Relaxed crystal structures

W2N3 (Cm), relaxed in r2SCAN+rVV10:
{"group": "Cm", "cell": {"a": 4.981, "b": 8.572, "c": 5.326, "beta": 108.34}, "sites": [["W", "2a", 0, 0, 0], ["W", "2a", 0.1853, 0, 0.5375], ["W", "4b", 0.0149, 0.3316, 0.0246], ["N", "2a", 0.5839, 0, 0.7648], ["N", "2a", 0.7731, 0, 0.269], ["N", "4b", 0.098, 0.1671, 0.7622], ["N", "4b", 0.2553, 0.1584, 0.2668]]}

Ni4Pt5 (C2/m), relaxed in r2SCAN+rVV10:
{"group": "C2/m", "cell": {"a": 8.409, "b": 3.743, "c": 8.005, "beta": 108.33}, "sites": [["Ni", "4i", 0.3345, 0, 0.1117], ["Ni", "4i", 0.3362, 0, 0.4438], ["Pt", "2a", 0, 0, 0], ["Pt", "4i", 0.008, 0, 0.3395], ["Pt", "4i", 0.3228, 0, 0.776]]}

Ni4Pt5 (I4/mmm), relaxed in r2SCAN+rVV10:
{"group": "I4/mmm", "cell": {"a": 2.71, "c": 32.385}, "sites": [["Pt", "2a", 0, 0, 0], ["Pt", "4e", 0, 0, 0.1094], ["Pt", "4e", 0, 0, 0.2179], ["Ni", "4e", 0, 0, 0.4454], ["Ni", "4e", 0, 0, 0.3359]]}

Mg7Tl5 (C2/m), relaxed in r2SCAN+rVV10:
{"group": "C2/m", "cell": {"a": 15.829, "b": 3.457, "c": 11.929, "beta": 119.16}, "sites": [["Mg", "2a", 0, 0, 0], ["Mg", "4i", 0.145, 0, 0.7538], ["Mg", "4i", 0.165, 0, 0.5025], ["Mg", "4i", 0.4702, 0, 0.7462], ["Tl", "2d", 0, 0.5, 0.5], ["Tl", "4i", 0.1948, 0, 0.2631], ["Tl", "4i", 0.3407, 0, 0.0075]]}

Mg7Tl5 (Cmmm), relaxed in r2SCAN+rVV10:
{"group": "Cmmm", "cell": {"a": 14.839, "b": 4.8, "c": 7.826}, "sites": [["Mg", "2a", 0, 0, 0], ["Mg", "4l", 0, 0.5, 0.2714], ["Mg", "8o", 0.172, 0, 0.2351], ["Tl", "4g", 0.353, 0, 0], ["Tl", "2d", 0, 0, 0.5], ["Tl", "4h", 0.3295, 0, 0.5]]}

Mg7Tl5 (Cmmm), relaxed in r2SCAN:
{"group": "Cmmm", "cell": {"a": 14.925, "b": 4.818, "c": 7.877}, "sites": [["Mg", "2a", 0, 0, 0], ["Mg", "4l", 0, 0.5, 0.272], ["Mg", "8o", 0.1722, 0, 0.2341], ["Tl", "4g", 0.3537, 0, 0], ["Tl", "2d", 0, 0, 0.5], ["Tl", "4h", 0.3294, 0, 0.5]]}

Co4Pt (I4/m), relaxed in r2SCAN+rVV10:
{"group": "I4/m", "cell": {"a": 5.714, "c": 3.595}, "sites": [["Co", "8h", 0.1921, 0.4048, 0], ["Pt", "2a", 0, 0, 0]]}

Ag5Hg (Cmmm), relaxed in r2SCAN+rVV10:
{"group": "Cmmm", "cell": {"a": 4.109, "b": 12.404, "c": 4.134}, "sites": [["Ag", "2a", 0, 0, 0], ["Ag", "4i", 0, 0.3305, 0], ["Ag", "4j", 0, 0.1684, 0.5], ["Hg", "2c", 0.5, 0, 0.5]]}

BaTl8 (I4/mmm), relaxed in r2SCAN+rVV10:
{"group": "I4/mmm", "cell": {"a": 10.335, "c": 5.051}, "sites": [["Ba", "2a", 0, 0, 0], ["Tl", "8h", 0.3216, 0.3216, 0], ["Tl", "8i", 0.3451, 0, 0]]}

Co4Pt (P21/m), relaxed in r2SCAN+rVV10:
{"group": "P2_1/m", "cell": {"a": 4.442, "b": 4.082, "c": 6.786, "beta": 109.36}, "sites": [["Pt", "2e", 0.7407, 0.25, 0.8006], ["Co", "2e", 0.3406, 0.25, -0.004], ["Co", "2e", 0.9157, 0.25, 0.2086], ["Co", "2e", 0.5395, 0.25, 0.4013], ["Co", "2e", 0.1346, 0.25, 0.5939]]}
